Relaxed surfaces of OsAu4Pd11Sn16 (P-3m1)

Miller indices refer to the conventional cell with roughly a = 8.3 Å, c = 11.1 Å. A slab's termination, or an adsorbate's site, needn't be the most stable one. Unless it was free, the lattice is the bulk crystal's, which may come from another functional.

A (10-10) slab (8 Au, 2 Os, 22 Pd and 32 Sn atoms), relaxed in r2SCAN with the first 32 atoms held:
64
Lattice="8.2855 0 0 0 11.1111 0 0 0 27.6863" pbc="T T F"
Sn 4.143 9.696 10.709
Sn 0 4.219 10.819
Sn 0 9.59 10.819
Sn 4.143 4.133 10.902
Au 2.071 0 12.015
Au 6.214 0 12.015
Pd 2.01 2.766 11.98
Pd 6.276 2.766 11.98
Pd 2.071 5.556 12.015
Pd 6.214 5.556 12.015
Pd 2.133 8.345 12.051
Pd 6.152 8.345 12.051
Sn 0 6.979 13.128
Sn 4.143 1.521 13.211
Sn 4.143 6.892 13.211
Sn 0 1.415 13.321
Sn 2.143 4.133 14.365
Sn 6.142 4.133 14.365
Sn 1.976 9.696 14.462
Sn 6.309 9.696 14.462
Pd 4.143 8.345 15.532
Os 0 0 15.603
Au 4.143 0 15.603
Pd 0 2.861 15.603
Au 0 5.556 15.603
Pd 4.143 5.556 15.603
Pd 0 8.25 15.603
Pd 4.143 2.766 15.674
Sn 1.976 1.415 16.744
Sn 6.309 1.415 16.744
Sn 2.143 6.979 16.84
Sn 6.142 6.979 16.84
Sn 2.005 4.168 7.379
Sn 6.28 4.168 7.379
Sn 2.155 9.801 7.481
Sn 6.131 9.801 7.481
Pd 4.143 2.859 8.392
Pd 0 8.418 8.371
Os 4.143 0.003 8.511
Au 0 0.097 8.474
Pd 0 5.589 8.502
Au 4.143 5.586 8.507
Pd 4.143 8.259 8.453
Pd 0 2.82 8.569
Sn 2.165 1.483 9.528
Sn 6.12 1.483 9.528
Sn 1.996 7.007 9.614
Sn 6.29 7.007 9.614
Sn 0 9.777 17.937
Sn 4.143 4.179 18.023
Sn 0 4.123 18.117
Sn 4.143 9.662 18.077
Pd 2.115 2.749 19.077
Pd 6.171 2.749 19.077
Pd 2.095 5.562 19.106
Pd 6.191 5.562 19.106
Pd 2 8.353 19.138
Pd 6.286 8.353 19.138
Au 2.057 0.004 19.248
Au 6.228 0.004 19.248
Sn 0 6.872 20.105
Sn 4.143 7.006 20.095
Sn 4.143 1.523 20.359
Sn 0 1.652 20.382

A (10-10) slab with H added as an adsorbate (8 Au, 1 H, 2 Os, 22 Pd and 32 Sn atoms), relaxed in r2SCAN with the first 48 atoms held:
65
Lattice="8.2855 0 0 0 11.1111 0 0 0 27.6863" pbc="T T F"
Sn 4.143 1.523 6.077
Sn 0 1.652 6.054
Sn 0 6.872 6.331
Sn 4.143 7.006 6.341
Au 2.057 0.004 7.188
Au 6.228 0.004 7.188
Pd 2.095 5.562 7.33
Pd 6.191 5.562 7.33
Pd 2 8.353 7.299
Pd 6.286 8.353 7.299
Pd 2.115 2.749 7.359
Pd 6.171 2.749 7.359
Sn 0 4.123 8.32
Sn 4.143 4.179 8.414
Sn 4.143 9.662 8.359
Sn 0 9.777 8.5
Sn 2.143 6.979 9.596
Sn 6.142 6.979 9.596
Sn 1.976 1.415 9.692
Sn 6.309 1.415 9.692
Os 0 0 10.833
Au 4.143 0 10.833
Pd 4.143 2.766 10.762
Pd 0 2.861 10.833
Au 0 5.556 10.833
Pd 4.143 5.556 10.833
Pd 0 8.25 10.833
Pd 4.143 8.345 10.905
Sn 1.976 9.696 11.974
Sn 6.309 9.696 11.974
Sn 2.143 4.133 12.071
Sn 6.142 4.133 12.071
Sn 0 1.415 13.115
Sn 4.143 1.521 13.225
Sn 4.143 6.892 13.225
Sn 0 6.979 13.308
Au 2.071 0 14.421
Au 6.214 0 14.421
Pd 2.071 5.556 14.421
Pd 6.214 5.556 14.421
Pd 2.133 8.345 14.386
Pd 6.152 8.345 14.386
Pd 2.01 2.766 14.457
Pd 6.276 2.766 14.457
Sn 4.143 4.133 15.534
Sn 0 4.219 15.617
Sn 0 9.59 15.617
Sn 4.143 9.696 15.727
Sn 1.999 7.006 16.815
Sn 6.286 7.006 16.815
Sn 2.191 1.473 16.898
Sn 6.095 1.473 16.898
Au 0 0.092 17.935
Pd 0 2.805 17.859
Pd 0 5.593 17.92
Au 4.143 5.56 17.929
Pd 4.143 8.261 17.97
Os 4.143 0.002 18.088
Pd 0 8.406 18.062
Pd 4.143 2.842 18.181
Sn 2.132 9.759 18.969
Sn 6.154 9.759 18.969
Sn 1.976 4.198 19.058
Sn 6.31 4.198 19.058
H 4.143 1.253 19.251

A (10-10) slab with H added as an adsorbate (8 Au, 1 H, 2 Os, 22 Pd and 32 Sn atoms), relaxed in r2SCAN with the first 48 atoms held:
65
Lattice="8.2855 0 0 0 11.1111 0 0 0 27.6863" pbc="T T F"
Sn 2.005 4.168 6.129
Sn 6.28 4.168 6.129
Sn 2.155 9.801 6.231
Sn 6.131 9.801 6.231
Pd 4.143 2.859 7.142
Pd 0 8.418 7.121
Au 0 0.097 7.224
Pd 4.143 8.259 7.203
Os 4.143 0.003 7.261
Pd 0 2.82 7.319
Pd 0 5.589 7.252
Au 4.143 5.586 7.257
Sn 2.165 1.483 8.278
Sn 6.12 1.483 8.278
Sn 1.996 7.007 8.364
Sn 6.29 7.007 8.364
Sn 4.143 9.696 9.459
Sn 0 4.219 9.569
Sn 0 9.59 9.569
Sn 4.143 4.133 9.652
Pd 2.01 2.766 10.73
Pd 6.276 2.766 10.73
Au 2.071 0 10.765
Au 6.214 0 10.765
Pd 2.071 5.556 10.765
Pd 6.214 5.556 10.765
Pd 2.133 8.345 10.801
Pd 6.152 8.345 10.801
Sn 0 6.979 11.878
Sn 4.143 1.521 11.961
Sn 4.143 6.892 11.961
Sn 0 1.415 12.071
Sn 2.143 4.133 13.115
Sn 6.142 4.133 13.115
Sn 1.976 9.696 13.212
Sn 6.309 9.696 13.212
Pd 4.143 8.345 14.282
Os 0 0 14.353
Au 4.143 0 14.353
Pd 4.143 2.766 14.424
Pd 0 2.861 14.353
Au 0 5.556 14.353
Pd 4.143 5.556 14.353
Pd 0 8.25 14.353
Sn 1.976 1.415 15.494
Sn 6.309 1.415 15.494
Sn 2.143 6.979 15.59
Sn 6.142 6.979 15.59
Sn 0.025 9.785 16.682
Sn 8.277 4.13 16.841
Sn 4.189 4.168 16.755
Sn 4.15 9.646 16.81
Pd 6.204 2.749 17.847
Pd 2.116 2.775 17.906
Pd 2.123 5.548 17.945
Pd 6.199 5.562 17.868
Pd 2.008 8.341 17.889
Pd 6.313 8.356 17.888
Au 2.096 0.013 17.984
Au 6.223 11.101 17.973
Sn 0.003 6.869 18.865
Sn 4.174 7.034 18.855
H 2.16 4.128 19.002
Sn 4.182 1.526 19.12
Sn 8.278 1.574 19.131

A (10-10) slab with S added as an adsorbate (8 Au, 2 Os, 22 Pd, 1 S and 32 Sn atoms), relaxed in r2SCAN with the first 48 atoms held:
65
Lattice="8.2855 0 0 0 11.1111 0 0 0 27.6863" pbc="T T F"
Sn 4.143 1.523 6.077
Sn 0 1.652 6.054
Sn 0 6.872 6.331
Sn 4.143 7.006 6.341
Au 2.057 0.004 7.188
Au 6.228 0.004 7.188
Pd 2.095 5.562 7.33
Pd 6.191 5.562 7.33
Pd 2 8.353 7.299
Pd 6.286 8.353 7.299
Pd 2.115 2.749 7.359
Pd 6.171 2.749 7.359
Sn 0 4.123 8.32
Sn 4.143 4.179 8.414
Sn 4.143 9.662 8.359
Sn 0 9.777 8.5
Sn 2.143 6.979 9.596
Sn 6.142 6.979 9.596
Sn 1.976 1.415 9.692
Sn 6.309 1.415 9.692
Os 0 0 10.833
Au 4.143 0 10.833
Pd 4.143 2.766 10.762
Pd 0 2.861 10.833
Au 0 5.556 10.833
Pd 4.143 5.556 10.833
Pd 0 8.25 10.833
Pd 4.143 8.345 10.905
Sn 1.976 9.696 11.974
Sn 6.309 9.696 11.974
Sn 2.143 4.133 12.071
Sn 6.142 4.133 12.071
Sn 0 1.415 13.115
Sn 4.143 1.521 13.225
Sn 4.143 6.892 13.225
Sn 0 6.979 13.308
Au 2.071 0 14.421
Au 6.214 0 14.421
Pd 2.071 5.556 14.421
Pd 6.214 5.556 14.421
Pd 2.133 8.345 14.386
Pd 6.152 8.345 14.386
Pd 2.01 2.766 14.457
Pd 6.276 2.766 14.457
Sn 4.143 4.133 15.534
Sn 0 4.219 15.617
Sn 0 9.59 15.617
Sn 4.143 9.696 15.727
Sn 1.991 6.911 16.813
Sn 6.255 7.051 16.791
Sn 2.166 1.295 16.89
Sn 6.131 1.467 16.856
Pd 0.094 2.767 17.88
Pd 8.161 5.559 17.925
Au 8.207 0.041 17.98
Pd 4.002 2.884 17.953
Au 4.268 5.589 18.005
Pd 4.024 8.298 17.959
Pd 0.07 8.367 18.021
Os 4.236 0.072 18.276
Sn 1.964 4.343 19.032
Sn 6.155 9.523 19.008
Sn 2.117 9.811 19.032
Sn 6.289 3.886 19.148
S 4.583 1.566 19.903

A (10-10) slab with S added as an adsorbate (8 Au, 2 Os, 22 Pd, 1 S and 32 Sn atoms), relaxed in r2SCAN with the first 48 atoms held:
65
Lattice="8.2855 0 0 0 11.1111 0 0 0 27.6863" pbc="T T F"
Sn 4.143 1.523 6.077
Sn 0 1.652 6.054
Sn 0 6.872 6.331
Sn 4.143 7.006 6.341
Au 2.057 0.004 7.188
Au 6.228 0.004 7.188
Pd 2.095 5.562 7.33
Pd 6.191 5.562 7.33
Pd 2 8.353 7.299
Pd 6.286 8.353 7.299
Pd 2.115 2.749 7.359
Pd 6.171 2.749 7.359
Sn 0 4.123 8.32
Sn 4.143 4.179 8.414
Sn 4.143 9.662 8.359
Sn 0 9.777 8.5
Sn 2.143 6.979 9.596
Sn 6.142 6.979 9.596
Sn 1.976 1.415 9.692
Sn 6.309 1.415 9.692
Os 0 0 10.833
Au 4.143 0 10.833
Pd 4.143 2.766 10.762
Pd 0 2.861 10.833
Au 0 5.556 10.833
Pd 4.143 5.556 10.833
Pd 0 8.25 10.833
Pd 4.143 8.345 10.905
Sn 1.976 9.696 11.974
Sn 6.309 9.696 11.974
Sn 2.143 4.133 12.071
Sn 6.142 4.133 12.071
Sn 0 1.415 13.115
Sn 4.143 1.521 13.225
Sn 4.143 6.892 13.225
Sn 0 6.979 13.308
Au 2.071 0 14.421
Au 6.214 0 14.421
Pd 2.071 5.556 14.421
Pd 6.214 5.556 14.421
Pd 2.133 8.345 14.386
Pd 6.152 8.345 14.386
Pd 2.01 2.766 14.457
Pd 6.276 2.766 14.457
Sn 4.143 4.133 15.534
Sn 0 4.219 15.617
Sn 0 9.59 15.617
Sn 4.143 9.696 15.727
Sn 6.073 1.523 16.83
Sn 1.987 6.936 16.798
Sn 6.25 7.044 16.794
Sn 2.141 1.239 16.991
Pd 0.061 2.729 17.811
Pd 8.203 5.54 17.92
Au 4.178 5.571 17.942
Pd 4.043 2.841 17.988
Pd 0.052 8.344 18.035
Pd 4.026 8.274 18.004
Os 4.24 11.046 18.045
Au 8.031 11.093 18.096
Sn 6.274 4.003 19.004
Sn 1.963 4.21 19.01
Sn 2.093 9.846 18.998
Sn 6.106 8.807 19.566
S 5.863 0.192 19.656

A (10-10) slab (8 Au, 2 Os, 22 Pd and 32 Sn atoms), relaxed in r2SCAN with the first 48 atoms held:
64
Lattice="8.2855 0 0 0 11.1111 0 0 0 27.6863" pbc="T T F"
Sn 4.143 1.523 6.077
Sn 0 1.652 6.054
Sn 0 6.872 6.331
Sn 4.143 7.006 6.341
Au 2.057 0.004 7.188
Au 6.228 0.004 7.188
Pd 2.095 5.562 7.33
Pd 6.191 5.562 7.33
Pd 2 8.353 7.299
Pd 6.286 8.353 7.299
Pd 2.115 2.749 7.359
Pd 6.171 2.749 7.359
Sn 0 4.123 8.32
Sn 4.143 4.179 8.414
Sn 4.143 9.662 8.359
Sn 0 9.777 8.5
Sn 2.143 6.979 9.596
Sn 6.142 6.979 9.596
Sn 1.976 1.415 9.692
Sn 6.309 1.415 9.692
Os 0 0 10.833
Au 4.143 0 10.833
Pd 4.143 2.766 10.762
Pd 0 2.861 10.833
Au 0 5.556 10.833
Pd 4.143 5.556 10.833
Pd 0 8.25 10.833
Pd 4.143 8.345 10.905
Sn 1.976 9.696 11.974
Sn 6.309 9.696 11.974
Sn 2.143 4.133 12.071
Sn 6.142 4.133 12.071
Sn 0 1.415 13.115
Sn 4.143 1.521 13.225
Sn 4.143 6.892 13.225
Sn 0 6.979 13.308
Au 2.071 0 14.421
Au 6.214 0 14.421
Pd 2.071 5.556 14.421
Pd 6.214 5.556 14.421
Pd 2.133 8.345 14.386
Pd 6.152 8.345 14.386
Pd 2.01 2.766 14.457
Pd 6.276 2.766 14.457
Sn 4.143 4.133 15.534
Sn 0 4.219 15.617
Sn 0 9.59 15.617
Sn 4.143 9.696 15.727
Sn 1.993 7.003 16.82
Sn 6.284 7.006 16.824
Sn 2.163 1.481 16.911
Sn 6.12 1.494 16.906
Os 4.152 0.006 17.928
Au 8.276 0.094 17.949
Pd 0.003 2.818 17.87
Au 4.139 5.581 17.933
Pd 8.282 5.587 17.933
Pd 4.131 8.257 17.986
Pd 4.137 2.852 18.055
Pd 0.004 8.414 18.06
Sn 2.152 9.812 18.943
Sn 6.131 9.785 18.949
Sn 2.002 4.17 19.06
Sn 6.275 4.164 19.054

A (10-10) slab (8 Au, 2 Os, 22 Pd and 32 Sn atoms), relaxed in HSE06+D4 with the first 48 atoms held:
64
Lattice="8.2855 0 0 0 11.1111 0 0 0 27.6863" pbc="T T F"
Sn 4.143 1.523 6.077
Sn 0 1.652 6.054
Sn 0 6.872 6.331
Sn 4.143 7.006 6.341
Au 2.057 0.004 7.188
Au 6.228 0.004 7.188
Pd 2.095 5.562 7.33
Pd 6.191 5.562 7.33
Pd 2 8.353 7.299
Pd 6.286 8.353 7.299
Pd 2.115 2.749 7.359
Pd 6.171 2.749 7.359
Sn 0 4.123 8.32
Sn 4.143 4.179 8.414
Sn 4.143 9.662 8.359
Sn 0 9.777 8.5
Sn 2.143 6.979 9.596
Sn 6.142 6.979 9.596
Sn 1.976 1.415 9.692
Sn 6.309 1.415 9.692
Os 0 0 10.833
Au 4.143 0 10.833
Pd 4.143 2.766 10.762
Pd 0 2.861 10.833
Au 0 5.556 10.833
Pd 4.143 5.556 10.833
Pd 0 8.25 10.833
Pd 4.143 8.345 10.905
Sn 1.976 9.696 11.974
Sn 6.309 9.696 11.974
Sn 2.143 4.133 12.071
Sn 6.142 4.133 12.071
Sn 0 1.415 13.115
Sn 4.143 1.521 13.225
Sn 4.143 6.892 13.225
Sn 0 6.979 13.308
Au 2.071 0 14.421
Au 6.214 0 14.421
Pd 2.071 5.556 14.421
Pd 6.214 5.556 14.421
Pd 2.133 8.345 14.386
Pd 6.152 8.345 14.386
Pd 2.01 2.766 14.457
Pd 6.276 2.766 14.457
Sn 4.143 4.133 15.534
Sn 0 4.219 15.617
Sn 0 9.59 15.617
Sn 4.143 9.696 15.727
Sn 1.983 7.042 16.784
Sn 6.302 7.042 16.784
Sn 2.18 1.522 16.874
Sn 6.105 1.522 16.874
Pd 0 2.828 17.825
Au 4.143 5.617 17.845
Os 4.143 0.026 17.86
Au 0 0.133 17.879
Pd 0 5.62 17.876
Pd 4.143 2.892 18.012
Pd 4.143 8.266 17.979
Pd 0 8.443 18.046
Sn 2.152 9.828 18.787
Sn 6.134 9.828 18.787
Sn 1.997 4.2 18.925
Sn 6.289 4.2 18.925

A (10-10) slab with H added as an adsorbate (8 Au, 1 H, 2 Os, 22 Pd and 32 Sn atoms), relaxed in HSE06+D4 with the first 48 atoms held:
65
Lattice="8.2855 0 0 0 11.1111 0 0 0 27.6863" pbc="T T F"
Sn 4.143 1.523 6.077
Sn 0 1.652 6.054
Sn 0 6.872 6.331
Sn 4.143 7.006 6.341
Au 2.057 0.004 7.188
Au 6.228 0.004 7.188
Pd 2.095 5.562 7.33
Pd 6.191 5.562 7.33
Pd 2 8.353 7.299
Pd 6.286 8.353 7.299
Pd 2.115 2.749 7.359
Pd 6.171 2.749 7.359
Sn 0 4.123 8.32
Sn 4.143 4.179 8.414
Sn 4.143 9.662 8.359
Sn 0 9.777 8.5
Sn 2.143 6.979 9.596
Sn 6.142 6.979 9.596
Sn 1.976 1.415 9.692
Sn 6.309 1.415 9.692
Os 0 0 10.833
Au 4.143 0 10.833
Pd 4.143 2.766 10.762
Pd 0 2.861 10.833
Au 0 5.556 10.833
Pd 4.143 5.556 10.833
Pd 0 8.25 10.833
Pd 4.143 8.345 10.905
Sn 1.976 9.696 11.974
Sn 6.309 9.696 11.974
Sn 2.143 4.133 12.071
Sn 6.142 4.133 12.071
Sn 0 1.415 13.115
Sn 4.143 1.521 13.225
Sn 4.143 6.892 13.225
Sn 0 6.979 13.308
Au 2.071 0 14.421
Au 6.214 0 14.421
Pd 2.071 5.556 14.421
Pd 6.214 5.556 14.421
Pd 2.133 8.345 14.386
Pd 6.152 8.345 14.386
Pd 2.01 2.766 14.457
Pd 6.276 2.766 14.457
Sn 4.143 4.133 15.534
Sn 0 4.219 15.617
Sn 0 9.59 15.617
Sn 4.143 9.696 15.727
Sn 1.986 7.055 16.781
Sn 6.3 7.055 16.781
Sn 2.202 1.512 16.858
Sn 6.083 1.512 16.858
Au 0 0.128 17.85
Pd 0 2.817 17.819
Au 4.143 5.609 17.843
Pd 0 5.631 17.862
Os 4.143 0.035 18.002
Pd 4.143 8.279 17.971
Pd 4.143 2.888 18.121
Pd 0 8.443 18.056
Sn 2.135 9.813 18.832
Sn 6.151 9.813 18.832
Sn 1.973 4.23 18.912
Sn 6.312 4.23 18.912
H 4.143 1.269 19.176

A (10-10) slab with S added as an adsorbate (8 Au, 2 Os, 22 Pd, 1 S and 32 Sn atoms), relaxed in HSE06+D4 with the first 48 atoms held:
65
Lattice="8.2855 0 0 0 11.1111 0 0 0 27.6863" pbc="T T F"
Sn 4.143 1.523 6.077
Sn 0 1.652 6.054
Sn 0 6.872 6.331
Sn 4.143 7.006 6.341
Au 2.057 0.004 7.188
Au 6.228 0.004 7.188
Pd 2.095 5.562 7.33
Pd 6.191 5.562 7.33
Pd 2 8.353 7.299
Pd 6.286 8.353 7.299
Pd 2.115 2.749 7.359
Pd 6.171 2.749 7.359
Sn 0 4.123 8.32
Sn 4.143 4.179 8.414
Sn 4.143 9.662 8.359
Sn 0 9.777 8.5
Sn 2.143 6.979 9.596
Sn 6.142 6.979 9.596
Sn 1.976 1.415 9.692
Sn 6.309 1.415 9.692
Os 0 0 10.833
Au 4.143 0 10.833
Pd 4.143 2.766 10.762
Pd 0 2.861 10.833
Au 0 5.556 10.833
Pd 4.143 5.556 10.833
Pd 0 8.25 10.833
Pd 4.143 8.345 10.905
Sn 1.976 9.696 11.974
Sn 6.309 9.696 11.974
Sn 2.143 4.133 12.071
Sn 6.142 4.133 12.071
Sn 0 1.415 13.115
Sn 4.143 1.521 13.225
Sn 4.143 6.892 13.225
Sn 0 6.979 13.308
Au 2.071 0 14.421
Au 6.214 0 14.421
Pd 2.071 5.556 14.421
Pd 6.214 5.556 14.421
Pd 2.133 8.345 14.386
Pd 6.152 8.345 14.386
Pd 2.01 2.766 14.457
Pd 6.276 2.766 14.457
Sn 4.143 4.133 15.534
Sn 0 4.219 15.617
Sn 0 9.59 15.617
Sn 4.143 9.696 15.727
Sn 2.131 1.284 16.836
Sn 6.098 1.499 16.809
Sn 1.932 6.906 16.773
Sn 6.238 7.085 16.751
Au 8.137 0.065 17.918
Pd 0.134 2.769 17.851
Pd 3.925 2.883 17.886
Au 4.287 5.589 17.935
Pd 8.072 5.562 17.914
Pd 3.953 8.278 17.945
Pd 0.069 8.381 18.013
Os 4.228 0.078 18.204
Sn 1.944 4.419 18.94
Sn 6.11 9.519 18.864
Sn 2.09 9.883 18.87
Sn 6.249 3.784 19.004
S 4.568 1.601 19.803
